Relaxed structures: amorphous Ge37Te29Se28S6

A learned potential made each cell by melting and quenching, and DFT then relaxed it at 0 K.

A cell of the glass, with its volume free (37 Ge, 6 S, 28 Se and 29 Te atoms), relaxed in r2SCAN+rVV10:
100
Lattice="14.538 0 0 0 14.538 0 0 0 14.538" pbc="T T T"
Te 0.143 9.557 0.541
Te 5.613 2.148 0.567
Te 10.445 9.988 0.581
Se 7.383 12.621 0.63
Ge 9.162 14.204 0.79
Te 10.037 4.197 0.931
Ge 2.691 9.125 0.857
Te 3.176 3.4 0.997
Ge 11.074 6.804 0.957
Se 3.475 11.375 1.148
Ge 1.144 11.873 1.077
Se 0.771 5.826 1.21
Ge 8.166 7.413 1.459
Te 11.569 13.29 1.525
Ge 8.365 10.852 1.877
Ge 11.992 2.815 2.007
Se 6.606 9.295 2.059
Se 6.721 5.424 2.246
Ge 13.172 6.117 2.376
Se 8.755 0.98 2.758
Te 3.615 8.034 3.027
Ge 11.101 0.785 3.074
Ge 1.508 6.636 3.318
Ge 0.542 12.493 3.371
Te 0.519 0.574 3.578
Se 9.605 7.37 3.613
Se 5.564 13.694 3.612
Se 13.168 4.001 3.682
Ge 8.233 5.508 4.02
Se 14.025 7.571 4.115
Te 9.271 11.545 4.232
S 13.145 11.654 4.198
Se 5.319 2.774 4.623
Se 2.191 4.784 4.691
Se 1.996 11.417 4.936
Se 9.386 3.71 4.958
Ge 7.102 12.618 5.107
S 11.396 0.603 5.286
Ge 5.502 0.577 5.515
Ge 11.391 5.094 5.475
Ge 13.62 0.524 5.737
Te 6.272 6.51 5.769
Ge 14.434 11.437 6.033
Se 7.592 14.532 6.483
Ge 5.485 4.105 6.587
Te 5.795 10.921 6.56
Ge 2.247 5.824 6.783
S 2.992 7.959 6.838
Se 3.666 0.138 6.951
Te 14.317 2.483 7.27
Se 13.789 9.506 7.272
Ge 11.861 3.423 7.393
Se 14.04 13.372 7.362
Te 9.989 6.859 7.482
Se 3.539 4.237 8.042
S 0.384 6.166 7.977
Ge 4.522 12.71 7.994
Se 10.286 1.801 8.104
Se 7.271 3.649 8.065
Ge 7.54 6.043 8.082
Ge 1.136 8.3 8.075
Te 10.556 10.001 8.468
Se 2.411 11.647 8.456
Te 10.398 12.764 8.85
Ge 8.218 11.112 9.404
Se 12.341 4.446 9.666
Ge 10.745 6.23 9.906
Se 5.31 9.889 10.172
Te 5.827 13.273 10.212
Te 5.663 1.471 10.297
Ge 3.329 5.999 10.372
Te 7.047 7.264 10.395
Se 1.507 8.591 10.42
Ge 3.032 10.436 10.374
Ge 10.688 2.478 10.466
Se 1.975 0.253 10.637
Te 12.899 0.998 10.822
Te 13.785 11.586 10.845
Te 11.916 8.305 10.988
Te 8.748 5.192 11.238
Ge 11.626 13.151 11.338
Te 1.333 4.54 11.413
Ge 1.155 12.937 11.895
Ge 3.699 1.184 12.018
Se 8.488 10.951 11.965
Te 5.177 4.839 12.128
S 2.821 11.488 12.325
Ge 6.045 10.369 12.635
Ge 3.112 3.445 12.916
Ge 9.324 8.72 12.855
S 6.825 8.129 13.045
Te 9.394 1.032 13.135
Ge 11.456 4.088 13.09
Te 12.817 6.529 13.189
Ge 12.079 0.296 13.448
Se 3.304 8.014 13.395
Te 4.651 14.339 14.007
Ge 5.201 6.723 14.237
Te 0.614 13.984 14.221
Te 13.437 2.665 14.37

A cell of the glass, with its volume free (37 Ge, 6 S, 28 Se and 29 Te atoms), relaxed in r2SCAN+rVV10:
100
Lattice="14.6098 0 0 0 14.6098 0 0 0 14.6098" pbc="T T T"
Se 0.563 8.442 0.115
Te 7.48 7.261 0.188
Ge 12.322 2.65 0.393
Ge 2.654 3.799 0.35
Te 4.665 5.478 0.395
Ge 8.915 13.393 0.444
Te 8.509 10.696 0.636
Te 1.82 12.825 0.567
Ge 10.494 8.404 0.834
Se 0.396 4.503 0.921
Te 4.312 9.467 1.134
Ge 8.827 5.261 1.186
Te 6.407 13.888 1.504
Se 13.65 0.95 1.654
S 2.711 1.966 1.704
Te 11.299 5.872 1.664
Se 12.162 10.1 1.651
Se 10.231 2.443 2.012
Ge 14.1 8.929 2.164
Ge 0.629 2.56 2.297
Se 10.415 13.123 2.479
Ge 4.864 5.794 3.003
Ge 2.975 9.042 3.337
Se 0.958 10.363 3.364
Ge 10.361 0.585 3.495
Ge 7.895 4.938 3.482
S 3.975 12.41 3.638
Te 5.78 3.4 3.654
Te 13.89 6.797 3.698
Ge 11.842 3.454 3.772
Te 2.519 6.528 3.841
Te 6.762 7.248 4.019
S 7.818 11.47 3.979
Se 8.095 0.804 4.51
Se 0.454 14.049 4.509
Se 0.6 3.342 4.594
Se 10.87 8.825 4.955
Ge 4.109 10.566 4.953
Se 11.854 1.202 5.158
Ge 2.639 13.319 5.194
Te 9.76 4.482 5.296
Ge 8.224 13.162 5.394
Ge 1.16 1.336 5.74
Ge 6.461 10.771 5.675
Ge 12.869 7.931 5.764
Se 3.458 0.825 5.977
Te 10.568 12.684 6.392
Ge 8.937 2.218 6.642
S 14.236 9.463 6.663
Ge 10.122 10.123 6.794
Se 6.331 12.907 6.774
Te 2.772 11.453 6.994
Te 6.527 3.513 7.16
Se 12.571 6.055 7.194
Te 7.759 9.123 7.23
Te 2.149 6.319 7.453
S 14.558 1.241 7.675
Ge 14.475 6.27 8.604
Ge 13.5 9.663 8.768
Se 11.099 9.604 8.928
Se 3.168 2.747 8.95
Te 11.624 2.224 9.187
Te 4.553 9.708 9.21
Se 0.068 11.71 9.205
Ge 0.859 2.445 9.34
Te 9.52 5.911 9.284
Ge 7.496 4.293 9.439
Te 11.416 14.122 9.433
Ge 2.983 5.068 9.617
Te 5.453 6.121 9.644
Ge 8.299 11.428 9.652
Se 14.312 4.431 10.104
Se 6.561 13.381 10.076
Se 14.183 7.973 10.266
Ge 4.729 11.835 10.593
Te 2.782 13.676 10.957
Te 7.928 2.366 11.189
Te 7.203 9.312 11.152
Ge 0.867 11.813 11.449
Ge 10.512 2.746 11.507
Ge 12.925 14.35 11.573
Te 0.358 1.394 11.768
Se 9.727 12.055 11.751
Ge 2.308 5.658 12.015
Ge 9.665 6.229 11.99
Se 4.701 6.644 12.061
Se 2.237 9.985 12.167
Se 11.503 4.681 12.449
Ge 7.562 13.489 12.444
Se 2.904 3.282 12.63
Se 10.971 8.325 12.739
Ge 9.128 9.965 12.8
Se 13.577 12.351 12.779
Ge 7.392 5.273 12.895
Te 5.653 11.43 13.068
Te 11.067 0.768 13.23
Ge 3.825 13.396 13.583
Te 5.332 0.877 14.138
S 8.302 3.665 14.341
Ge 2.103 10.271 14.574

A cell of the glass, with its volume free (37 Ge, 6 S, 28 Se and 29 Te atoms), relaxed in r2SCAN+rVV10:
100
Lattice="14.696 0 0 0 14.696 0 0 0 14.696" pbc="T T T"
Se 2.893 0.614 0.207
Te 0.794 4.491 0.176
Te 13.723 1.029 0.36
Ge 4.82 1.927 0.549
Ge 12.845 3.672 0.645
Se 6.599 0.361 0.779
Ge 5.108 8.926 0.815
Ge 1.27 2.124 1.078
Te 8.945 2.968 1.292
S 7.208 8.356 1.431
Te 0.64 11.028 1.688
Te 10.752 6.418 1.81
Ge 6.842 4.365 1.852
Se 10.964 0.227 2.301
Te 13.545 7.18 2.365
Se 2.946 11.788 2.41
Se 4.877 3.185 2.545
Te 7.139 12.168 2.719
Ge 1.636 8.072 2.769
Ge 3.691 9.525 2.75
Ge 13.196 0.981 3.181
Se 12.67 3.493 3.17
Ge 0.231 4.709 3.229
Ge 7.176 9.629 3.292
Se 1.679 2.305 3.406
Se 3.031 6.156 3.75
Ge 9.471 6.87 3.992
Ge 1.898 14.505 4.081
Te 7.253 5.398 4.231
S 4.223 0.089 4.362
Ge 10.074 0.214 4.476
Se 9.086 9.131 4.595
Se 5.212 9.217 4.566
Te 7.686 1.194 4.674
Se 1.034 8.945 5.061
Se 13.968 12.474 5.112
Ge 13.403 7.644 5.177
Ge 9.107 3.488 5.292
S 10.371 12.815 5.322
Se 10.909 6.055 5.729
Ge 1.995 6.827 5.741
Te 7.113 12.661 5.835
Te 11.816 1.447 6.037
Te 14.621 5.272 6.044
Ge 4.663 13.572 6.14
Ge 12.261 13.582 6.3
Se 3.232 11.803 6.637
Te 1.119 0.571 6.678
Te 3.755 3.834 6.879
S 8.107 4.26 7.282
Te 11.165 9.994 7.327
Ge 14.187 11.322 7.333
Se 3.293 7.537 7.596
Te 6.873 10.541 7.658
Ge 9.762 5.613 7.852
Ge 1.447 12.898 7.879
Se 5.127 0.297 7.996
Ge 3.143 1.595 8.015
S 12.876 13.041 8.356
Se 13.803 7.609 8.468
Ge 9.215 11.239 8.591
Se 11.723 4.585 8.748
Ge 3.465 5.508 8.826
Te 9.03 13.842 8.757
Se 8.803 7.296 9.17
Ge 12.121 8.945 9.498
Se 8.553 2.424 9.831
Se 12.3 1.147 10.027
Se 1.517 5.154 10.219
Se 5.326 5.677 10.225
Ge 10.817 3.006 10.278
Te 2.083 1.569 10.39
Ge 0.502 7.311 10.387
Te 2.281 13.518 10.357
Se 1.837 9.197 10.712
Ge 10.707 14.208 10.712
Te 13.705 10.828 10.778
Ge 10.384 7.845 11.044
Te 9.325 10.45 11.136
Te 6.077 0.145 11.482
Ge 3.989 7.382 11.555
Te 6.161 8.955 11.563
Ge 11.469 12.021 11.604
Ge 8.169 1.606 12.043
Se 13.759 7.026 12.305
S 9.778 0.15 12.681
Te 11.217 3.988 12.658
Se 7.846 5.771 13.014
Ge 13.883 9.305 12.983
Se 5.029 3.345 13.35
Ge 8.784 3.605 13.466
Se 4.126 12.257 13.48
Ge 5.62 10.39 13.629
Ge 6.083 13.602 13.701
Te 1.523 10.028 13.843
Te 11.797 12.365 14.163
Ge 6.006 5.256 14.407
Te 3.93 6.796 14.539
Te 7.78 11.685 14.452
Te 11.845 9.651 14.561

A cell of the glass, with its volume free (37 Ge, 6 S, 28 Se and 29 Te atoms), relaxed in r2SCAN+rVV10:
100
Lattice="14.5083 0 0 0 14.5083 0 0 0 14.5083" pbc="T T T"
Se 12.605 6.149 0.047
S 6.62 3.35 0.388
Ge 0.262 14.177 0.491
Te 5.861 12.387 0.705
Te 12.239 13.364 0.739
Se 3.486 1.327 1.003
Ge 8.388 13.479 0.995
Ge 10.415 9.408 1.067
Te 1.661 12.124 1.148
Ge 8.499 2.369 1.186
Te 3.377 5.232 1.588
Se 10.029 4.058 1.791
Ge 3.819 13.588 1.769
Te 6.6 8.072 2.13
Te 0.701 1.6 2.215
Ge 5.636 4.103 2.252
Te 9.497 11.25 2.73
Se 8.182 0.71 2.802
Te 3.472 9.703 2.821
Te 10.716 7.462 2.936
S 14.032 9.262 2.889
Te 12.576 1.271 3.287
Te 14.447 5.248 3.365
Se 5.191 2.177 3.688
Ge 8.485 8.947 3.664
Se 7.139 5.117 3.82
Ge 4.593 7.34 3.8
Ge 5.404 11.497 3.963
Se 3.999 13.509 4.116
Ge 1.274 9.824 4.195
Ge 12.643 8.489 4.51
Ge 13.123 3.392 4.622
Te 2.756 2.501 4.918
Se 0.93 12.041 5.046
Se 11.274 4.717 5.379
Ge 6.287 3.573 5.532
Ge 14.179 6.734 5.5
S 9.723 1.385 5.826
Ge 5.708 8.536 5.792
Se 1.556 8.18 5.91
Te 11.577 10.377 5.91
Se 8.141 8.842 5.989
Te 8.161 12.403 6.083
Te 3.974 4.524 6.381
Te 4.434 10.78 6.604
Ge 13.831 11.439 6.644
Te 0.193 2.765 6.675
Ge 10.05 3.326 6.893
S 6.208 1.431 6.956
Ge 8.19 0.309 7.061
Te 7.985 4.818 7.382
S 5.227 7.141 7.498
Ge 14.349 5.223 7.56
Se 13.204 13.381 7.902
Ge 6.536 11.534 7.972
Se 0.216 10.117 8.417
Se 11.401 2.812 8.733
Ge 6.312 2.973 8.901
Te 10.806 6.985 8.877
Ge 12.372 4.963 9.038
Te 2.361 13.875 8.971
Te 1.929 5.685 9.053
Se 7.456 9.671 9.213
Ge 5.593 8.16 9.474
Ge 8.323 14.416 9.476
Ge 13.36 11.65 9.577
Te 2.361 2.065 9.663
Te 10.914 10.821 9.716
Te 5.953 13.379 9.677
Se 3.454 9.093 9.959
Se 8.136 2.07 10.331
Te 6.222 6.023 10.737
Ge 9.95 13.038 10.818
Se 13.253 4.295 11.131
Ge 0.507 5.872 11.226
Se 11.691 0.11 11.314
Se 14.04 8.008 11.313
Ge 1.697 13.001 11.344
Te 4.431 2.569 11.423
Ge 9.774 7.188 11.376
Se 14.265 11.698 11.758
Te 9.378 4.715 12.262
Ge 3.736 9.685 12.266
Ge 9.705 9.868 12.411
Se 3.642 12.097 12.439
Te 1.027 0.745 12.625
Ge 12.063 7.44 12.586
Se 8.706 12.205 12.637
Se 5.943 9.272 12.941
Ge 3.775 0.524 13.141
Se 1.707 4.986 13.068
Ge 6.047 6.827 13.314
Ge 11.323 0.676 13.59
Se 8.956 1.128 13.679
Ge 3.491 6.523 13.668
Se 2.252 8.597 13.761
Te 12.256 9.893 13.793
Se 12.655 2.576 13.934
Ge 11.061 4.387 14.17
S 8.88 8.527 14.292

A cell of the glass, with its volume free (37 Ge, 6 S, 28 Se and 29 Te atoms), relaxed in r2SCAN+rVV10:
100
Lattice="14.5739 0 0 0 14.5739 0 0 0 14.5739" pbc="T T T"
Te 12.642 7.986 0.293
Te 3.143 12.64 0.378
Se 2.304 1.888 0.626
Ge 10.066 7.931 0.596
Ge 0.358 13.795 0.585
S 12.582 0.236 0.691
Ge 8.006 0.967 0.828
Ge 3.139 7.724 0.929
Ge 1.797 10.562 1.164
Te 5.809 11 1.209
Te 9.496 5.519 1.339
Te 1.791 5.59 1.312
Ge 4.543 1.657 1.478
Se 14.114 11.415 1.452
Ge 11.483 12.922 1.597
Se 8.816 13.368 1.603
Se 5.447 3.849 1.721
Se 13.846 3.28 2.488
Te 10.028 9.6 2.612
Ge 11.064 2.379 2.67
Ge 1.336 1.997 2.824
Se 8.147 2.061 3.011
Ge 3.624 4.827 2.972
Ge 7.019 6.537 3.095
Te 2.82 9.141 3.134
Te 7.296 9.437 3.092
Ge 2.99 13.086 3.178
Se 4.744 0.232 3.337
Se 0.761 14.41 3.486
Ge 10.703 6.363 3.672
Ge 9.033 14.509 3.749
Se 11.308 0.341 4.175
Se 2.676 3.17 4.395
Te 4.626 6.581 4.574
Se 11.019 3.983 4.727
Ge 13.412 3.905 4.757
Se 8.621 6.586 5.075
Te 0.148 11.101 5.055
Te 7.583 13.075 5.405
S 14.338 5.778 5.547
Se 4.009 11.669 5.933
Te 10.729 11.899 5.926
Ge 9.702 8.978 6.011
Se 14.307 2.393 6.328
Ge 12.8 10.577 6.691
Te 6.299 0.551 6.807
Ge 1.971 10.728 6.87
S 2.269 0.067 7.001
Te 2.292 8.192 7.116
Se 6.928 3.778 7.229
Se 12.114 8.316 7.174
Ge 0.326 4.496 7.343
Ge 4.208 13.636 7.282
Ge 7.261 6.215 7.805
Te 4.923 8.836 7.764
Te 10.171 1.511 8.036
Te 2.893 4.678 7.957
Te 13.39 14.237 7.991
Te 8.211 9.445 8.216
Ge 9.233 12.01 8.25
Se 9.691 5.641 8.464
Ge 13.381 11.804 8.706
Ge 8.671 3.433 8.766
Se 13.303 4.97 9.047
Ge 1.331 14.249 9.086
S 4.565 12.658 9.298
Se 4.791 1.847 9.392
Te 1.333 11.379 9.382
Ge 11.507 8.544 9.616
Te 11.248 11.182 10.115
Ge 5.034 8.134 10.291
Se 0.729 2.148 10.488
Ge 2.483 5.419 10.45
Te 6.477 6.038 10.548
Te 11.233 0.684 10.615
Ge 9.414 7.151 10.586
Ge 5.171 14.402 10.595
Ge 0.249 4.504 10.805
Te 13.804 8.396 10.939
Ge 3.047 2.143 11.052
Se 7.988 3.307 11.062
Se 2.843 7.65 11.086
Te 7.519 13.64 11.456
Ge 8.952 1.257 11.74
Te 5.407 10.354 11.67
S 10.768 5.732 11.948
Se 3.585 4.152 12.152
Se 3.452 0.141 12.262
Te 14.488 13.215 12.38
Ge 12.642 6.724 12.541
Se 14.048 4.832 13.003
Ge 12.054 14.036 13.085
Te 8.804 9.016 13.159
Ge 13.338 10.848 13.558
Se 1.838 9.006 13.938
Ge 6.291 9.291 13.87
S 11.2 11.977 13.927
Se 9.627 1.902 13.986
Se 5.917 0.813 14.27
Te 5.451 6.937 14.541

A cell of the glass, with its volume free (37 Ge, 6 S, 28 Se and 29 Te atoms), relaxed in r2SCAN+rVV10:
100
Lattice="14.5057 0 0 0 14.5057 0 0 0 14.5057" pbc="T T T"
Te 10.215 0.221 0.019
Ge 6.074 10.38 0.065
Se 3.371 14.337 0.181
Te 13.17 4.402 0.399
Ge 1.089 13.703 0.386
Te 11.103 9.825 0.752
Se 7.168 8.549 1.039
Ge 5.347 6.994 1.089
Te 9.641 2.729 1.32
Se 2.784 3.841 1.44
Ge 13.563 6.886 1.427
S 5.939 1.12 1.793
Se 4.941 11.58 1.802
Te 2.989 7.896 2.004
Te 6.449 5.093 2.454
Te 11.073 7.335 2.473
Ge 9.532 13.981 2.477
Te 14.417 14.385 2.609
Ge 7.899 1.319 2.741
Te 9.042 11.408 2.851
Ge 4.507 14.345 3.192
Ge 13.35 3.333 3.336
Ge 2.857 5.381 3.336
Ge 6.545 11.556 3.568
Te 0.218 5.664 4.042
Te 2.634 11.589 4.205
Te 11.343 0.094 4.256
Ge 3.598 9.174 4.312
Se 11.252 4.331 4.407
Se 13.72 9.655 4.408
Te 6.246 9.133 4.69
Ge 1.162 0.57 4.864
Se 6.102 13.397 4.908
Te 3.45 1.705 4.977
Ge 12.195 7.658 5.024
Te 7.75 2.26 5.145
Ge 10.352 2.315 5.234
Ge 11.487 10.974 5.2
Se 14.113 2.22 5.736
S 10.351 8.98 5.93
Se 2.555 7.987 6.07
Ge 1.085 4.144 6.284
Te 4.451 4.816 6.398
Ge 0.528 9.236 6.421
Te 7.089 5.484 6.506
Ge 1.557 11.553 6.571
Se 0.501 13.643 6.748
Se 8.695 13.473 7.039
Te 7.176 10.116 7.317
Se 11.163 2.12 7.473
Se 12.149 11.654 7.6
Ge 13.417 7.872 7.802
Te 13.776 5.26 8.027
Ge 7.328 7.589 8.031
Ge 11.091 9.17 8.275
S 4.988 0.358 8.37
Ge 9.446 0.78 8.384
Se 3.168 11.183 8.458
Se 9.61 6.864 8.603
Ge 10.064 12.319 8.588
S 7.934 2.381 8.72
Te 1.828 2.43 8.891
Ge 3.72 4.213 8.894
S 2.985 6.221 9.547
Se 8.966 10.417 9.491
Ge 4.351 13.059 9.515
Ge 11.386 4.54 9.734
Ge 6.211 1.549 9.887
Se 6.363 7.361 10.207
Te 0.146 8.478 10.166
Se 10.335 14.028 10.226
S 6.181 12.068 10.286
Se 13.986 11.978 10.463
Se 5.268 3.612 10.566
Ge 1.053 6.02 10.708
Ge 8.541 6.634 10.782
Ge 1.728 11.066 10.819
Te 12.75 2.48 10.913
Ge 0.585 3.536 10.908
Se 2.773 13.655 11.209
Ge 11.751 8.455 11.327
Se 9.014 4.419 11.521
Se 12.325 6.028 11.546
Te 7.198 0.947 12.221
Ge 6.342 13.056 12.31
Se 9.359 7.952 12.554
Se 1.931 2.864 12.731
Ge 13.577 12.469 12.773
Te 3.987 10.09 13.03
Te 11.062 11.916 13.018
Ge 4.037 12.757 13.052
Te 1.661 6.827 13.238
Se 14.184 0.22 13.258
Ge 10.376 5.684 13.32
Te 4.984 5.994 13.265
Te 13.139 8.691 13.716
Se 7.778 11.783 13.675
Ge 1.218 4.471 14.325
Te 7.322 4.544 14.298
Se 0.611 11.42 14.294
